Relaxed structures from a DFT study of N on C's site at the threading edge (a-type) dislocation in SiC (P63mc)

They can include metastable forms and reference structures, such as a clean host or a free molecule. Learned potentials proposed many of the starting structures, and made any amorphous part.

The defect in the perfect supercell (C239NSi240, net moment 1 μB), relaxed in r2SCAN:
480
Lattice="15.3883 -15.992 0 15.3883 15.992 0 0 0 10.0766" pbc="T T T"
Si 26.163 2.664 -0.001
Si 15.389 10.665 -0.001
C 13.856 -13.342 1.884
C 16.921 -13.343 1.884
C 12.314 -10.667 1.887
C 15.388 -10.664 1.885
C 18.462 -10.668 1.887
C 7.694 -7.995 1.887
C 10.773 -7.997 1.887
C 13.85 -7.997 1.887
C 16.927 -7.997 1.887
C 20.004 -7.998 1.887
C 6.154 -5.33 1.887
C 9.233 -5.331 1.887
C 12.311 -5.331 1.887
C 15.388 -5.331 1.887
C 18.466 -5.331 1.887
C 21.544 -5.331 1.887
C 24.623 -5.33 1.887
C 4.614 -2.664 1.886
C 7.693 -2.665 1.887
C 10.771 -2.665 1.887
C 13.849 -2.665 1.887
C 16.927 -2.665 1.887
C 20.006 -2.665 1.887
C 23.084 -2.665 1.887
C 26.163 -2.664 1.886
N 0 0 1.883
C 3.059 0.003 1.885
C 6.147 0 1.887
C 9.23 0 1.887
C 12.31 0 1.887
C 15.389 0 1.887
C 18.467 0 1.887
C 21.547 0 1.887
C 24.63 0 1.887
C 27.718 0.003 1.885
C 4.615 2.665 1.887
C 7.693 2.665 1.887
C 10.771 2.666 1.887
C 13.849 2.665 1.887
C 16.928 2.665 1.887
C 20.006 2.665 1.887
C 23.084 2.665 1.887
C 26.162 2.666 1.887
C 6.154 5.33 1.887
C 9.233 5.331 1.887
C 12.311 5.331 1.887
C 15.389 5.331 1.887
C 18.466 5.331 1.887
C 21.544 5.331 1.887
C 24.623 5.33 1.887
C 7.694 7.996 1.887
C 10.773 7.998 1.887
C 13.85 7.997 1.887
C 16.928 7.997 1.887
C 20.004 7.998 1.887
C 12.315 10.668 1.888
C 15.389 10.662 1.887
C 18.462 10.667 1.888
C 13.861 13.341 1.884
C 16.916 13.34 1.884
Si 15.388 -14.186 2.525
Si 13.856 -11.554 2.52
Si 16.92 -11.554 2.521
Si 9.233 -8.884 2.517
Si 12.312 -8.886 2.517
Si 15.388 -8.884 2.515
Si 18.465 -8.886 2.517
Si 21.544 -8.884 2.516
Si 7.693 -6.219 2.518
Si 10.772 -6.22 2.518
Si 13.849 -6.22 2.518
Si 16.928 -6.22 2.518
Si 20.005 -6.22 2.518
Si 23.084 -6.219 2.518
Si 6.155 -3.554 2.516
Si 9.232 -3.553 2.518
Si 12.31 -3.554 2.517
Si 15.388 -3.554 2.517
Si 18.466 -3.554 2.517
Si 21.544 -3.553 2.518
Si 24.622 -3.554 2.516
Si 1.562 -0.904 2.527
Si 4.608 -0.892 2.521
Si 7.691 -0.889 2.518
Si 10.77 -0.889 2.518
Si 13.849 -0.889 2.518
Si 16.928 -0.889 2.518
Si 20.007 -0.889 2.518
Si 23.086 -0.889 2.518
Si 26.169 -0.893 2.52
Si 29.215 -0.903 2.528
Si 3.081 1.779 2.513
Si 6.155 1.778 2.518
Si 9.232 1.777 2.517
Si 12.31 1.777 2.518
Si 15.389 1.777 2.518
Si 18.467 1.777 2.518
Si 21.545 1.777 2.517
Si 24.622 1.778 2.518
Si 27.696 1.78 2.513
Si 4.617 4.442 2.518
Si 7.693 4.442 2.518
Si 10.772 4.442 2.518
Si 13.85 4.442 2.518
Si 16.928 4.442 2.518
Si 20.005 4.442 2.518
Si 23.084 4.442 2.518
Si 26.16 4.442 2.519
Si 9.234 7.109 2.518
Si 12.311 7.108 2.517
Si 15.389 7.109 2.518
Si 18.466 7.108 2.517
Si 21.543 7.109 2.518
Si 10.773 9.775 2.518
Si 13.851 9.772 2.519
Si 16.927 9.772 2.519
Si 20.004 9.774 2.518
Si 12.311 12.447 2.52
Si 15.389 12.434 2.513
Si 18.466 12.446 2.52
C 15.388 -14.228 4.401
C 13.85 -11.554 4.413
C 16.926 -11.554 4.413
C 9.233 -8.885 4.412
C 12.311 -8.886 4.412
C 15.388 -8.887 4.412
C 18.465 -8.887 4.412
C 21.544 -8.885 4.412
C 7.693 -6.219 4.413
C 10.771 -6.22 4.412
C 13.85 -6.22 4.412
C 16.927 -6.22 4.412
C 20.005 -6.22 4.412
C 23.084 -6.219 4.413
C 6.153 -3.553 4.412
C 9.232 -3.554 4.412
C 12.31 -3.554 4.412
C 15.388 -3.554 4.412
C 18.467 -3.554 4.412
C 21.545 -3.554 4.412
C 24.624 -3.553 4.412
C 1.528 -0.883 4.401
C 4.612 -0.888 4.413
C 7.692 -0.888 4.412
C 10.771 -0.889 4.412
C 13.849 -0.889 4.412
C 16.928 -0.889 4.413
C 20.006 -0.889 4.413
C 23.085 -0.888 4.413
C 26.164 -0.887 4.413
C 29.248 -0.883 4.402
C 3.078 1.777 4.409
C 6.155 1.777 4.412
C 9.232 1.777 4.412
C 12.31 1.777 4.413
C 15.388 1.777 4.412
C 18.466 1.777 4.413
C 21.544 1.777 4.412
C 24.622 1.777 4.413
C 27.699 1.776 4.409
C 4.616 4.442 4.412
C 7.694 4.442 4.413
C 10.772 4.442 4.413
C 13.85 4.442 4.413
C 16.927 4.442 4.413
C 20.005 4.442 4.413
C 23.083 4.442 4.413
C 26.16 4.442 4.413
C 9.234 7.108 4.412
C 12.311 7.108 4.412
C 15.388 7.107 4.413
C 18.466 7.108 4.412
C 21.543 7.108 4.413
C 10.773 9.774 4.413
C 13.85 9.773 4.413
C 16.927 9.773 4.413
C 20.003 9.774 4.412
C 12.314 12.44 4.413
C 15.388 12.437 4.409
C 18.463 12.44 4.413
Si 13.846 -13.327 5.036
Si 16.93 -13.327 5.036
Si 12.31 -10.662 5.036
Si 15.388 -10.663 5.037
Si 18.467 -10.662 5.036
Si 7.694 -7.996 5.036
Si 10.772 -7.997 5.036
Si 13.849 -7.997 5.036
Si 16.927 -7.997 5.036
Si 20.005 -7.997 5.036
Si 6.155 -5.33 5.036
Si 9.233 -5.331 5.036
Si 12.31 -5.331 5.036
Si 15.388 -5.331 5.036
Si 18.466 -5.331 5.036
Si 21.544 -5.331 5.036
Si 24.622 -5.331 5.036
Si 4.615 -2.665 5.037
Si 7.693 -2.666 5.036
Si 10.771 -2.666 5.036
Si 13.849 -2.666 5.036
Si 16.927 -2.666 5.036
Si 20.006 -2.666 5.036
Si 23.083 -2.665 5.036
Si 26.162 -2.665 5.037
Si 0 -0.001 5.044
Si 3.079 0.003 5.036
Si 6.155 0.001 5.036
Si 9.232 0 5.036
Si 12.31 0 5.036
Si 15.388 0 5.036
Si 18.466 0 5.036
Si 21.544 0 5.036
Si 24.622 0.001 5.036
Si 27.698 0.003 5.036
Si 4.619 2.666 5.036
Si 7.695 2.666 5.036
Si 10.772 2.665 5.036
Si 13.849 2.665 5.036
Si 16.927 2.665 5.037
Si 20.005 2.665 5.036
Si 23.082 2.666 5.037
Si 26.158 2.667 5.036
Si 6.156 5.331 5.036
Si 9.234 5.331 5.036
Si 12.311 5.33 5.036
Si 15.388 5.33 5.036
Si 18.466 5.33 5.036
Si 21.543 5.331 5.036
Si 24.62 5.331 5.037
Si 7.695 7.996 5.036
Si 10.772 7.996 5.036
Si 13.85 7.995 5.037
Si 16.927 7.995 5.037
Si 20.004 7.996 5.036
Si 12.312 10.66 5.036
Si 15.388 10.658 5.036
Si 18.465 10.66 5.036
Si 13.852 13.323 5.036
Si 16.925 13.323 5.036
C 13.852 -13.331 6.926
C 16.925 -13.33 6.926
C 12.312 -10.662 6.925
C 15.389 -10.662 6.925
C 18.465 -10.662 6.924
C 7.694 -7.996 6.925
C 10.772 -7.997 6.925
C 13.85 -7.997 6.925
C 16.927 -7.997 6.925
C 20.004 -7.997 6.925
C 6.155 -5.33 6.925
C 9.233 -5.331 6.925
C 12.311 -5.331 6.925
C 15.389 -5.331 6.925
C 18.466 -5.331 6.925
C 21.544 -5.331 6.925
C 24.622 -5.33 6.925
C 4.616 -2.665 6.925
C 7.693 -2.665 6.925
C 10.771 -2.666 6.925
C 13.849 -2.666 6.925
C 16.927 -2.666 6.925
C 20.005 -2.666 6.925
C 23.084 -2.665 6.925
C 26.161 -2.665 6.926
C 0 0 6.928
C 3.073 0 6.926
C 6.154 0 6.925
C 9.232 0 6.925
C 12.31 0 6.925
C 15.389 0 6.925
C 18.467 0 6.925
C 21.545 0 6.925
C 24.623 0 6.925
C 27.704 0 6.926
C 4.615 2.665 6.925
C 7.693 2.665 6.925
C 10.771 2.665 6.925
C 13.849 2.665 6.925
C 16.927 2.665 6.925
C 20.006 2.665 6.925
C 23.083 2.665 6.926
C 26.161 2.665 6.925
C 6.155 5.33 6.925
C 9.233 5.331 6.925
C 12.311 5.331 6.925
C 15.389 5.331 6.925
C 18.466 5.331 6.925
C 21.544 5.331 6.925
C 24.622 5.33 6.925
C 7.694 7.996 6.925
C 10.772 7.997 6.925
C 13.85 7.997 6.926
C 16.927 7.997 6.926
C 20.005 7.997 6.925
C 12.312 10.663 6.925
C 15.389 10.662 6.925
C 18.466 10.663 6.925
C 13.852 13.33 6.926
C 16.925 13.33 6.926
Si 12.31 -12.438 7.556
Si 15.388 -12.436 7.556
Si 18.466 -12.438 7.555
Si 10.772 -9.773 7.557
Si 13.849 -9.772 7.556
Si 16.928 -9.772 7.556
Si 20.005 -9.773 7.556
Si 9.233 -7.108 7.556
Si 12.311 -7.108 7.556
Si 15.388 -7.107 7.556
Si 18.466 -7.108 7.556
Si 21.544 -7.108 7.556
Si 4.617 -4.443 7.556
Si 7.694 -4.442 7.556
Si 10.772 -4.442 7.556
Si 13.85 -4.442 7.556
Si 16.927 -4.442 7.556
Si 20.005 -4.442 7.556
Si 23.083 -4.442 7.556
Si 26.16 -4.443 7.557
Si 3.079 -1.778 7.556
Si 6.156 -1.777 7.556
Si 9.233 -1.777 7.556
Si 12.31 -1.777 7.556
Si 15.388 -1.777 7.556
Si 18.466 -1.777 7.556
Si 21.544 -1.777 7.556
Si 24.621 -1.777 7.557
Si 27.698 -1.778 7.556
Si 1.538 0.888 7.558
Si 4.617 0.889 7.555
Si 7.694 0.889 7.556
Si 10.771 0.888 7.556
Si 13.849 0.888 7.556
Si 16.927 0.888 7.556
Si 20.006 0.888 7.556
Si 23.083 0.889 7.557
Si 26.16 0.889 7.556
Si 29.239 0.888 7.559
Si 6.156 3.554 7.556
Si 9.233 3.554 7.556
Si 12.311 3.554 7.556
Si 15.388 3.554 7.557
Si 18.466 3.554 7.557
Si 21.544 3.554 7.557
Si 24.621 3.554 7.557
Si 7.694 6.219 7.556
Si 10.772 6.219 7.556
Si 13.85 6.219 7.557
Si 16.927 6.219 7.557
Si 20.005 6.219 7.557
Si 23.083 6.219 7.557
Si 9.233 8.884 7.556
Si 12.311 8.885 7.557
Si 15.389 8.884 7.557
Si 18.466 8.885 7.557
Si 21.544 8.884 7.556
Si 13.85 11.549 7.556
Si 16.927 11.549 7.556
Si 15.388 14.217 7.559
C 18.464 -12.439 9.45
C 4.614 0.888 9.45
C 12.313 -12.439 9.45
C 15.388 -12.439 9.451
C 10.773 -9.774 9.451
C 13.85 -9.774 9.45
C 16.927 -9.774 9.45
C 20.003 -9.774 9.451
C 9.233 -7.107 9.451
C 12.311 -7.108 9.451
C 15.388 -7.108 9.45
C 18.466 -7.108 9.451
C 21.543 -7.108 9.451
C 4.616 -4.441 9.45
C 7.694 -4.442 9.451
C 10.772 -4.442 9.451
C 13.85 -4.442 9.451
C 16.927 -4.442 9.451
C 20.005 -4.442 9.451
C 23.083 -4.442 9.451
C 26.161 -4.442 9.451
C 3.076 -1.775 9.451
C 6.154 -1.776 9.45
C 9.232 -1.777 9.451
C 12.31 -1.777 9.451
C 15.388 -1.777 9.451
C 18.466 -1.777 9.451
C 21.545 -1.777 9.451
C 24.622 -1.776 9.451
C 27.701 -1.775 9.452
C 1.532 0.885 9.465
C 7.692 0.888 9.451
C 10.771 0.888 9.451
C 13.849 0.889 9.451
C 16.928 0.889 9.451
C 20.006 0.888 9.451
C 23.085 0.888 9.451
C 26.163 0.888 9.45
C 29.245 0.885 9.465
C 6.153 3.553 9.451
C 9.232 3.554 9.451
C 12.31 3.554 9.451
C 15.388 3.554 9.451
C 18.467 3.554 9.451
C 21.545 3.554 9.451
C 24.624 3.553 9.452
C 7.694 6.219 9.451
C 10.772 6.22 9.451
C 13.85 6.22 9.451
C 16.927 6.22 9.451
C 20.005 6.22 9.451
C 23.083 6.219 9.451
C 9.233 8.885 9.451
C 12.311 8.887 9.452
C 15.389 8.887 9.452
C 18.466 8.887 9.452
C 21.544 8.885 9.451
C 13.85 11.553 9.45
C 16.927 11.552 9.45
C 15.388 14.225 9.466
Si 0.001 0.002 10.049
Si 13.847 -13.324 10.074
Si 16.93 -13.325 10.074
Si 12.312 -10.661 10.075
Si 15.388 -10.658 10.074
Si 18.465 -10.661 10.074
Si 7.695 -7.996 10.075
Si 10.772 -7.996 10.075
Si 13.85 -7.996 10.075
Si 16.926 -7.996 10.075
Si 20.005 -7.997 10.075
Si 6.155 -5.33 10.075
Si 9.233 -5.331 10.075
Si 12.311 -5.33 10.075
Si 15.388 -5.33 10.075
Si 18.466 -5.33 10.075
Si 21.543 -5.331 10.075
Si 24.621 -5.33 10.075
Si 4.618 -2.667 10.074
Si 7.693 -2.666 10.075
Si 10.772 -2.666 10.075
Si 13.849 -2.665 10.075
Si 16.927 -2.665 10.075
Si 20.005 -2.666 10.075
Si 23.083 -2.666 10.075
Si 26.159 -2.666 10.074
Si 3.08 0.002 10.073
Si 6.154 -0.001 10.074
Si 9.232 0 10.075
Si 12.31 0 10.075
Si 15.388 0 10.075
Si 18.467 0 10.075
Si 21.545 0.001 10.075
Si 24.622 0 10.075
Si 27.696 0.002 10.074
Si 4.614 2.664 10.075
Si 7.694 2.665 10.075
Si 10.771 2.665 10.075
Si 13.849 2.665 10.075
Si 16.927 2.665 10.075
Si 20.006 2.665 10.075
Si 23.083 2.665 10.075
Si 6.155 5.331 10.075
Si 9.233 5.331 10.075
Si 12.311 5.332 10.075
Si 15.389 5.331 10.075
Si 18.466 5.332 10.075
Si 21.544 5.331 10.075
Si 24.622 5.331 10.075
Si 7.694 7.996 10.075
Si 10.772 7.997 10.075
Si 13.849 7.996 10.075
Si 16.928 7.996 10.075
Si 20.005 7.997 10.075
Si 12.311 10.663 10.075
Si 18.467 10.663 10.075
Si 13.849 13.323 10.074
Si 16.928 13.323 10.074

The defect in the perfect supercell (C239NSi240, charge -1), relaxed in r2SCAN:
480
Lattice="15.3883 -15.992 0 15.3883 15.992 0 0 0 10.0766" pbc="T T T"
Si 13.845 -13.326 0
Si 16.931 -13.328 -0.001
Si 7.695 -7.996 -0.001
Si 10.771 -7.997 0
Si 13.851 -7.998 -0.001
Si 16.925 -7.998 -0.001
Si 20.005 -7.998 -0.001
Si 6.154 -5.328 -0.001
Si 24.622 -5.327 -0.001
Si 7.691 -2.666 -0.001
Si 23.085 -2.666 0
Si 26.16 -2.666 -0.001
Si 3.078 0.006 -0.001
Si 21.546 0.002 -0.001
Si 24.624 0.001 -0.001
Si 27.697 0.007 -0.001
Si 4.61 2.663 0
Si 7.693 2.665 -0.001
Si 10.77 2.665 -0.001
Si 16.927 2.666 -0.001
Si 20.007 2.665 -0.001
Si 23.084 2.665 0
Si 26.166 2.663 0.001
Si 12.31 5.333 -0.001
Si 15.389 5.332 -0.001
Si 18.466 5.333 -0.001
Si 21.545 5.332 -0.001
Si 24.622 5.332 -0.001
Si 7.693 7.995 -0.001
Si 10.773 7.997 0
Si 13.849 7.997 0
Si 16.928 7.997 0
Si 20.004 7.997 0
Si 12.311 10.665 -0.001
Si 15.388 10.669 0.001
Si 18.466 10.664 -0.001
Si 13.852 13.323 0
Si 16.924 13.323 0
C 13.855 -13.339 1.885
C 16.922 -13.341 1.885
C 12.315 -10.666 1.888
C 15.388 -10.663 1.885
C 18.462 -10.667 1.887
C 7.694 -7.995 1.887
C 10.773 -7.996 1.887
C 13.849 -7.996 1.887
C 16.927 -7.996 1.887
C 20.004 -7.997 1.887
C 6.154 -5.33 1.887
C 9.233 -5.33 1.887
C 12.311 -5.331 1.887
C 15.388 -5.331 1.887
C 18.466 -5.331 1.887
C 21.544 -5.331 1.887
C 24.623 -5.33 1.888
C 4.614 -2.664 1.885
C 7.693 -2.664 1.887
C 10.771 -2.665 1.887
C 13.849 -2.665 1.887
C 16.928 -2.665 1.887
C 20.006 -2.665 1.887
C 23.084 -2.664 1.888
C 26.163 -2.664 1.885
N 0 0 1.883
C 3.06 0.002 1.885
C 6.147 0 1.887
C 9.23 0 1.887
C 12.31 0 1.887
C 15.389 0 1.887
C 18.468 0 1.887
C 21.547 0 1.887
C 24.631 0 1.888
C 27.718 0.003 1.885
C 4.616 2.666 1.887
C 7.693 2.665 1.886
C 10.771 2.666 1.887
C 13.849 2.665 1.887
C 16.928 2.665 1.887
C 20.006 2.665 1.888
C 23.085 2.665 1.887
C 26.161 2.667 1.888
C 6.154 5.33 1.887
C 9.232 5.331 1.887
C 12.311 5.33 1.888
C 15.389 5.331 1.888
C 18.467 5.33 1.888
C 21.545 5.331 1.888
C 24.623 5.331 1.887
C 7.695 7.997 1.887
C 10.773 7.998 1.887
C 13.85 7.997 1.887
C 16.928 7.997 1.887
C 20.005 7.997 1.887
C 12.316 10.667 1.889
C 15.389 10.66 1.888
C 18.463 10.666 1.888
C 13.86 13.34 1.885
C 16.918 13.338 1.884
Si 15.387 -14.182 2.525
Si 13.858 -11.557 2.52
Si 16.918 -11.558 2.521
Si 9.234 -8.884 2.514
Si 12.311 -8.885 2.517
Si 15.388 -8.885 2.513
Si 18.464 -8.885 2.516
Si 21.543 -8.884 2.514
Si 7.692 -6.22 2.518
Si 10.772 -6.221 2.517
Si 13.848 -6.221 2.518
Si 16.928 -6.222 2.518
Si 20.005 -6.221 2.518
Si 23.085 -6.22 2.518
Si 6.154 -3.553 2.513
Si 9.231 -3.552 2.517
Si 12.31 -3.554 2.515
Si 15.388 -3.554 2.517
Si 18.467 -3.554 2.516
Si 21.545 -3.552 2.517
Si 24.624 -3.553 2.514
Si 1.563 -0.908 2.527
Si 4.603 -0.893 2.521
Si 7.69 -0.889 2.517
Si 10.769 -0.889 2.518
Si 13.849 -0.889 2.518
Si 16.928 -0.889 2.518
Si 20.008 -0.89 2.518
Si 23.087 -0.889 2.519
Si 26.174 -0.894 2.52
Si 29.214 -0.905 2.531
Si 3.08 1.779 2.508
Si 6.153 1.779 2.518
Si 9.231 1.777 2.515
Si 12.31 1.778 2.517
Si 15.389 1.777 2.516
Si 18.467 1.778 2.517
Si 21.546 1.777 2.515
Si 24.623 1.779 2.518
Si 27.698 1.78 2.508
Si 4.616 4.44 2.519
Si 7.692 4.441 2.518
Si 10.771 4.442 2.518
Si 13.849 4.442 2.518
Si 16.928 4.442 2.518
Si 20.006 4.442 2.518
Si 23.086 4.441 2.518
Si 26.16 4.441 2.52
Si 9.234 7.11 2.517
Si 12.311 7.109 2.515
Si 15.389 7.111 2.517
Si 18.467 7.109 2.515
Si 21.543 7.11 2.517
Si 10.774 9.774 2.519
Si 13.852 9.771 2.519
Si 16.926 9.772 2.52
Si 20.004 9.773 2.518
Si 15.389 12.436 2.508
Si 18.464 12.449 2.519
Si 12.313 12.45 2.519
C 15.387 -14.229 4.401
C 13.849 -11.555 4.413
C 16.926 -11.555 4.413
C 9.232 -8.886 4.412
C 12.31 -8.887 4.412
C 15.388 -8.889 4.411
C 18.465 -8.888 4.412
C 21.544 -8.886 4.411
C 7.693 -6.219 4.413
C 10.771 -6.221 4.412
C 13.849 -6.221 4.412
C 16.927 -6.221 4.412
C 20.005 -6.221 4.412
C 23.083 -6.22 4.413
C 6.152 -3.554 4.411
C 9.231 -3.555 4.412
C 12.309 -3.555 4.412
C 15.388 -3.555 4.412
C 18.466 -3.555 4.412
C 21.545 -3.555 4.412
C 24.624 -3.554 4.411
C 1.528 -0.885 4.402
C 4.612 -0.888 4.413
C 7.691 -0.889 4.412
C 10.77 -0.889 4.412
C 13.849 -0.889 4.412
C 16.927 -0.889 4.413
C 20.006 -0.889 4.413
C 23.085 -0.889 4.413
C 26.164 -0.888 4.413
C 29.247 -0.885 4.404
C 3.076 1.775 4.407
C 6.154 1.775 4.412
C 9.232 1.776 4.411
C 12.31 1.776 4.412
C 15.388 1.776 4.412
C 18.466 1.776 4.412
C 21.544 1.776 4.412
C 24.622 1.776 4.413
C 27.699 1.775 4.408
C 4.615 4.441 4.412
C 7.694 4.441 4.412
C 10.771 4.441 4.413
C 13.849 4.441 4.413
C 16.927 4.441 4.413
C 20.005 4.441 4.413
C 23.082 4.441 4.413
C 26.16 4.441 4.413
C 9.233 7.107 4.412
C 12.311 7.107 4.412
C 15.388 7.106 4.412
C 18.465 7.107 4.412
C 21.543 7.107 4.412
C 10.773 9.773 4.413
C 13.85 9.772 4.413
C 16.927 9.772 4.413
C 20.003 9.773 4.412
C 12.314 12.438 4.413
C 15.388 12.436 4.407
C 18.462 12.438 4.412
Si 13.847 -13.329 5.036
Si 16.928 -13.329 5.035
Si 12.31 -10.664 5.036
Si 15.388 -10.666 5.037
Si 18.466 -10.664 5.036
Si 7.693 -7.996 5.036
Si 10.772 -7.998 5.036
Si 13.849 -7.998 5.036
Si 16.926 -7.999 5.035
Si 20.004 -7.998 5.036
Si 6.154 -5.331 5.036
Si 9.232 -5.332 5.036
Si 12.31 -5.333 5.036
Si 15.388 -5.333 5.036
Si 18.466 -5.333 5.036
Si 21.544 -5.332 5.036
Si 24.622 -5.331 5.036
Si 4.612 -2.665 5.037
Si 7.692 -2.666 5.036
Si 10.77 -2.666 5.036
Si 13.849 -2.667 5.036
Si 16.927 -2.667 5.036
Si 20.006 -2.666 5.036
Si 23.084 -2.666 5.036
Si 26.163 -2.665 5.038
Si 0 -0.002 5.043
Si 3.077 0 5.036
Si 6.153 -0.001 5.036
Si 9.231 -0.001 5.036
Si 12.309 -0.001 5.036
Si 15.388 -0.001 5.036
Si 18.467 -0.001 5.036
Si 21.545 -0.001 5.036
Si 24.623 0 5.036
Si 27.698 0 5.037
Si 4.616 2.665 5.035
Si 7.692 2.665 5.036
Si 10.771 2.665 5.036
Si 13.849 2.665 5.036
Si 16.927 2.665 5.036
Si 20.006 2.665 5.036
Si 23.083 2.665 5.037
Si 26.159 2.665 5.036
Si 6.155 5.329 5.036
Si 9.233 5.33 5.036
Si 12.31 5.33 5.036
Si 15.388 5.33 5.036
Si 18.466 5.33 5.036
Si 21.544 5.33 5.036
Si 24.621 5.329 5.036
Si 7.694 7.995 5.036
Si 10.772 7.996 5.036
Si 13.85 7.995 5.037
Si 16.926 7.995 5.037
Si 20.004 7.996 5.036
Si 12.312 10.66 5.036
Si 15.388 10.659 5.036
Si 18.465 10.66 5.036
Si 13.851 13.324 5.037
Si 16.925 13.324 5.036
C 13.851 -13.331 6.926
C 16.925 -13.331 6.925
C 12.312 -10.662 6.924
C 15.389 -10.662 6.925
C 18.466 -10.663 6.924
C 7.694 -7.996 6.925
C 10.772 -7.997 6.925
C 13.85 -7.997 6.924
C 16.927 -7.997 6.924
C 20.004 -7.997 6.925
C 6.155 -5.33 6.925
C 9.233 -5.331 6.925
C 12.311 -5.331 6.925
C 15.389 -5.331 6.925
C 18.466 -5.331 6.925
C 21.544 -5.331 6.925
C 24.622 -5.331 6.925
C 4.615 -2.666 6.926
C 7.693 -2.666 6.925
C 10.771 -2.666 6.925
C 13.849 -2.666 6.925
C 16.927 -2.666 6.925
C 20.006 -2.666 6.925
C 23.084 -2.666 6.925
C 26.161 -2.666 6.926
C 0.001 0 6.927
C 3.073 0 6.925
C 6.154 -0.001 6.924
C 9.232 0 6.925
C 12.31 -0.001 6.925
C 15.389 0 6.925
C 18.467 0 6.925
C 21.545 0 6.925
C 24.624 0 6.925
C 27.704 0 6.926
C 4.615 2.664 6.924
C 7.693 2.665 6.925
C 10.771 2.665 6.925
C 13.849 2.665 6.925
C 16.927 2.665 6.926
C 20.006 2.665 6.925
C 23.084 2.665 6.926
C 26.162 2.665 6.925
C 6.155 5.33 6.925
C 9.233 5.33 6.925
C 12.311 5.331 6.925
C 15.389 5.33 6.925
C 18.466 5.331 6.925
C 21.544 5.33 6.925
C 24.622 5.33 6.925
C 7.694 7.996 6.925
C 10.772 7.996 6.925
C 13.85 7.996 6.926
C 16.927 7.996 6.926
C 20.005 7.996 6.925
C 12.312 10.662 6.925
C 15.389 10.662 6.925
C 18.466 10.662 6.924
C 13.852 13.33 6.926
C 16.925 13.33 6.926
Si 12.311 -12.439 7.556
Si 15.388 -12.438 7.556
Si 18.465 -12.439 7.556
Si 10.773 -9.774 7.558
Si 13.85 -9.773 7.557
Si 16.927 -9.773 7.557
Si 20.004 -9.774 7.556
Si 9.233 -7.108 7.557
Si 12.311 -7.108 7.556
Si 15.388 -7.109 7.556
Si 18.466 -7.108 7.556
Si 21.543 -7.108 7.557
Si 4.616 -4.443 7.557
Si 7.694 -4.442 7.557
Si 10.771 -4.443 7.556
Si 13.85 -4.443 7.556
Si 16.927 -4.443 7.556
Si 20.005 -4.443 7.557
Si 23.084 -4.442 7.556
Si 26.161 -4.443 7.558
Si 3.078 -1.777 7.556
Si 6.154 -1.777 7.557
Si 9.232 -1.777 7.556
Si 12.31 -1.777 7.556
Si 15.388 -1.777 7.556
Si 18.467 -1.777 7.556
Si 21.545 -1.777 7.556
Si 24.622 -1.777 7.557
Si 27.699 -1.777 7.557
Si 1.538 0.888 7.56
Si 4.615 0.889 7.556
Si 7.692 0.888 7.557
Si 10.771 0.888 7.556
Si 13.849 0.888 7.556
Si 16.928 0.888 7.557
Si 20.006 0.888 7.557
Si 23.085 0.888 7.558
Si 26.162 0.889 7.557
Si 29.24 0.887 7.561
Si 6.154 3.553 7.557
Si 9.232 3.554 7.557
Si 12.31 3.554 7.556
Si 15.388 3.554 7.557
Si 18.467 3.554 7.557
Si 21.545 3.554 7.557
Si 24.622 3.554 7.557
Si 7.694 6.219 7.557
Si 10.772 6.219 7.557
Si 13.85 6.219 7.557
Si 16.928 6.219 7.557
Si 20.005 6.219 7.557
Si 23.083 6.219 7.557
Si 9.233 8.885 7.557
Si 12.311 8.885 7.558
Si 15.389 8.885 7.558
Si 18.466 8.885 7.558
Si 21.544 8.885 7.557
Si 13.851 11.55 7.557
Si 16.927 11.55 7.557
Si 15.388 14.217 7.561
C 18.463 -12.437 9.45
C 13.849 -9.773 9.45
C 16.927 -9.773 9.45
C 4.614 0.888 9.45
C 12.312 -12.437 9.45
C 15.388 -12.439 9.452
C 10.773 -9.773 9.451
C 20.003 -9.774 9.451
C 9.233 -7.106 9.451
C 12.311 -7.107 9.451
C 15.388 -7.107 9.45
C 18.465 -7.107 9.451
C 21.543 -7.107 9.451
C 4.615 -4.441 9.45
C 7.694 -4.442 9.45
C 10.771 -4.442 9.45
C 13.849 -4.442 9.45
C 16.927 -4.442 9.45
C 20.005 -4.442 9.451
C 23.082 -4.442 9.451
C 26.162 -4.441 9.451
C 3.075 -1.774 9.452
C 6.153 -1.775 9.45
C 9.231 -1.776 9.451
C 12.31 -1.776 9.451
C 15.388 -1.776 9.451
C 18.466 -1.776 9.451
C 21.545 -1.776 9.451
C 24.622 -1.775 9.451
C 27.702 -1.774 9.453
C 1.531 0.886 9.463
C 7.691 0.889 9.451
C 10.771 0.888 9.451
C 13.849 0.889 9.451
C 16.928 0.889 9.451
C 20.006 0.889 9.451
C 23.085 0.889 9.452
C 26.162 0.889 9.45
C 29.245 0.885 9.464
C 6.152 3.553 9.451
C 9.231 3.555 9.451
C 12.31 3.555 9.451
C 15.388 3.555 9.451
C 18.467 3.555 9.452
C 21.545 3.555 9.451
C 24.624 3.554 9.452
C 7.693 6.219 9.451
C 10.771 6.22 9.451
C 13.85 6.22 9.451
C 16.927 6.22 9.451
C 20.006 6.22 9.451
C 23.083 6.219 9.451
C 9.233 8.886 9.452
C 12.311 8.888 9.452
C 15.389 8.888 9.453
C 18.465 8.887 9.452
C 21.544 8.886 9.452
C 13.849 11.553 9.45
C 16.928 11.552 9.45
C 15.388 14.227 9.466
Si 12.312 -10.66 10.075
Si 15.387 -10.658 10.075
Si 18.464 -10.66 10.075
Si 9.233 -5.33 10.075
Si 12.31 -5.33 10.075
Si 15.388 -5.33 10.075
Si 18.466 -5.33 10.075
Si 21.544 -5.33 10.075
Si 4.617 -2.666 10.075
Si 10.771 -2.666 10.075
Si 13.848 -2.666 10.075
Si 16.928 -2.666 10.075
Si 20.006 -2.666 10.075
Si 0.002 0.004 10.051
Si 6.153 0 10.075
Si 9.23 0.002 10.075
Si 12.31 0.001 10.075
Si 15.388 0.001 10.075
Si 18.467 0.001 10.075
Si 13.849 2.665 10.075
Si 6.154 5.332 10.075
Si 9.232 5.332 10.075
